Relaxed structures: CdGaSbS

In CdGaSbS, one Ga atom in 7 was replaced by Ge, Hg or Pb. All runs used one cell of 28 atoms, in which the atoms and the lattice relaxed.

CdGaSbS (R3m), relaxed in r2SCAN+rVV10:
{"group": "R3m", "cell": {"a": 4.236, "c": 20.655}, "sites": [["Cd", "3a", 0, 0, 0], ["Ga", "3a", 0, 0, 0.511], ["S", "3a", 0, 0, 0.6238], ["Sb", "3a", 0, 0, 0.1344]]}

Ge substituting for Ga in CdGaSbS (R3m), 1 in 7, relaxed in r2SCAN:
{"group": "R3", "cell": {"a": 11.255, "c": 20.964}, "sites": [["Cd", "3a", 0, 0, 0.4294], ["Cd", "9b", 0.0486, 0.8092, 0.0965], ["Cd", "9b", 0.1434, 0.4287, 0.4273], ["Ga", "9b", 0.0462, 0.8089, 0.6073], ["Ga", "9b", 0.1459, 0.4289, 0.9405], ["Ge", "3a", 0, 0, 0.9391], ["S", "3a", 0, 0, 0.0526], ["S", "9b", 0.0484, 0.8092, 0.719], ["S", "9b", 0.1429, 0.4285, 0.0521], ["Sb", "3a", 0, 0, 0.5629], ["Sb", "9b", 0.0505, 0.8115, 0.2295], ["Sb", "9b", 0.14, 0.4252, 0.5612]]}

Ge substituting for Ga in CdGaSbS (R3m), 1 in 7, relaxed in PBEsol:
{"group": "R3", "cell": {"a": 11.18, "c": 20.814}, "sites": [["Cd", "3a", 0, 0, 0.4291], ["Cd", "9b", 0.0485, 0.8095, 0.096], ["Cd", "9b", 0.1437, 0.429, 0.427], ["Ga", "9b", 0.0461, 0.8088, 0.6075], ["Ga", "9b", 0.1465, 0.429, 0.9409], ["Ge", "3a", 0, 0, 0.9386], ["S", "3a", 0, 0, 0.0527], ["S", "9b", 0.0483, 0.8092, 0.7199], ["S", "9b", 0.1428, 0.4285, 0.0531], ["Sb", "3a", 0, 0, 0.5624], ["Sb", "9b", 0.0511, 0.8119, 0.2289], ["Sb", "9b", 0.1397, 0.4249, 0.5607]]}

Ge substituting for Ga in CdGaSbS (R3m), 1 in 7, relaxed in r2SCAN+rVV10:
{"group": "R3", "cell": {"a": 11.194, "c": 20.877}, "sites": [["Cd", "3a", 0, 0, 0.858], ["Cd", "9b", 0.0486, 0.8094, 0.5251], ["Cd", "9b", 0.1436, 0.4287, 0.8558], ["Ga", "9b", 0.0464, 0.8089, 0.0359], ["Ga", "9b", 0.1461, 0.4288, 0.3692], ["Ge", "3a", 0, 0, 0.3676], ["S", "3a", 0, 0, 0.4813], ["S", "9b", 0.0486, 0.8092, 0.1478], ["S", "9b", 0.143, 0.4285, 0.4809], ["Sb", "3a", 0, 0, 0.9914], ["Sb", "9b", 0.0509, 0.8116, 0.6579], ["Sb", "9b", 0.1401, 0.4253, 0.9895]]}

Hg substituting for Ga in CdGaSbS (R3m), 1 in 7, relaxed in r2SCAN:
{"group": "R3", "cell": {"a": 11.263, "c": 20.989}, "sites": [["Cd", "3a", 0, 0, 0.5712], ["Cd", "9b", 0.0492, 0.2422, 0.2389], ["Cd", "9b", 0.144, 0.7134, 0.5708], ["Ga", "9b", 0.0446, 0.2356, 0.7265], ["Ga", "9b", 0.1433, 0.7133, 0.0582], ["Hg", "3a", 0, 0, 0.065], ["S", "3a", 0, 0, 0.9397], ["S", "9b", 0.0499, 0.2376, 0.6156], ["S", "9b", 0.1441, 0.7148, 0.9473], ["Sb", "3a", 0, 0, 0.4371], ["Sb", "9b", 0.0506, 0.2504, 0.1063], ["Sb", "9b", 0.1395, 0.7116, 0.4371]]}

Hg substituting for Ga in CdGaSbS (R3m), 1 in 7, relaxed in PBEsol:
{"group": "R3", "cell": {"a": 11.181, "c": 20.85}, "sites": [["Cd", "3a", 0, 0, 0.5718], ["Cd", "9b", 0.0492, 0.242, 0.2393], ["Cd", "9b", 0.1432, 0.7137, 0.5711], ["Ga", "9b", 0.0447, 0.2361, 0.7267], ["Ga", "9b", 0.1434, 0.7136, 0.0583], ["Hg", "3a", 0, 0, 0.0622], ["S", "3a", 0, 0, 0.9388], ["S", "9b", 0.0498, 0.2377, 0.6151], ["S", "9b", 0.1441, 0.7148, 0.9468], ["Sb", "3a", 0, 0, 0.4379], ["Sb", "9b", 0.0503, 0.2486, 0.1068], ["Sb", "9b", 0.1395, 0.7116, 0.4377]]}

Hg substituting for Ga in CdGaSbS (R3m), 1 in 7, relaxed in r2SCAN+rVV10:
{"group": "R3", "cell": {"a": 11.204, "c": 20.899}, "sites": [["Cd", "3a", 0, 0, 0.4288], ["Cd", "9b", 0.047, 0.8103, 0.0957], ["Cd", "9b", 0.1403, 0.4245, 0.4277], ["Ga", "9b", 0.0466, 0.8098, 0.6085], ["Ga", "9b", 0.1423, 0.4311, 0.94], ["Hg", "3a", 0, 0, 0.9356], ["S", "3a", 0, 0, 0.0605], ["S", "9b", 0.0481, 0.8108, 0.7195], ["S", "9b", 0.1456, 0.4292, 0.0511], ["Sb", "3a", 0, 0, 0.5628], ["Sb", "9b", 0.0447, 0.806, 0.2294], ["Sb", "9b", 0.1338, 0.4165, 0.5602]]}

Pb substituting for Ga in CdGaSbS (R3m), 1 in 7, relaxed in r2SCAN:
{"group": "R3", "cell": {"a": 11.359, "c": 21.044}, "sites": [["Cd", "3a", 0, 0, 0.285], ["Cd", "9b", 0.049, 0.2408, 0.956], ["Cd", "9b", 0.1407, 0.7158, 0.283], ["Ga", "9b", 0.0444, 0.2334, 0.4411], ["Ga", "9b", 0.1421, 0.7092, 0.7731], ["Pb", "3a", 0, 0, 0.7765], ["S", "3a", 0, 0, 0.6486], ["S", "9b", 0.0493, 0.2377, 0.3299], ["S", "9b", 0.1435, 0.7153, 0.6617], ["Sb", "3a", 0, 0, 0.1508], ["Sb", "9b", 0.0537, 0.2623, 0.8233], ["Sb", "9b", 0.1404, 0.7116, 0.1502]]}

Pb substituting for Ga in CdGaSbS (R3m), 1 in 7, relaxed in PBEsol:
{"group": "R3", "cell": {"a": 11.278, "c": 20.894}, "sites": [["Cd", "3a", 0, 0, 0.4293], ["Cd", "9b", 0.0491, 0.808, 0.0973], ["Cd", "9b", 0.1419, 0.4265, 0.4248], ["Ga", "9b", 0.0417, 0.8081, 0.6083], ["Ga", "9b", 0.1451, 0.4334, 0.9404], ["Pb", "3a", 0, 0, 0.9361], ["S", "3a", 0, 0, 0.0642], ["S", "9b", 0.0485, 0.8099, 0.7203], ["S", "9b", 0.1447, 0.4291, 0.0522], ["Sb", "3a", 0, 0, 0.5632], ["Sb", "9b", 0.0454, 0.8077, 0.2299], ["Sb", "9b", 0.124, 0.4033, 0.5573]]}

Pb substituting for Ga in CdGaSbS (R3m), 1 in 7, relaxed in r2SCAN+rVV10:
{"group": "R3", "cell": {"a": 11.298, "c": 20.949}, "sites": [["Cd", "3a", 0, 0, 0.2848], ["Cd", "9b", 0.0492, 0.2407, 0.9562], ["Cd", "9b", 0.1407, 0.716, 0.2832], ["Ga", "9b", 0.0446, 0.2334, 0.441], ["Ga", "9b", 0.1419, 0.7091, 0.7729], ["Pb", "3a", 0, 0, 0.7767], ["S", "3a", 0, 0, 0.6486], ["S", "9b", 0.0492, 0.2376, 0.3297], ["S", "9b", 0.1435, 0.7156, 0.6614], ["Sb", "3a", 0, 0, 0.1507], ["Sb", "9b", 0.0537, 0.2624, 0.8235], ["Sb", "9b", 0.1405, 0.7117, 0.1504]]}
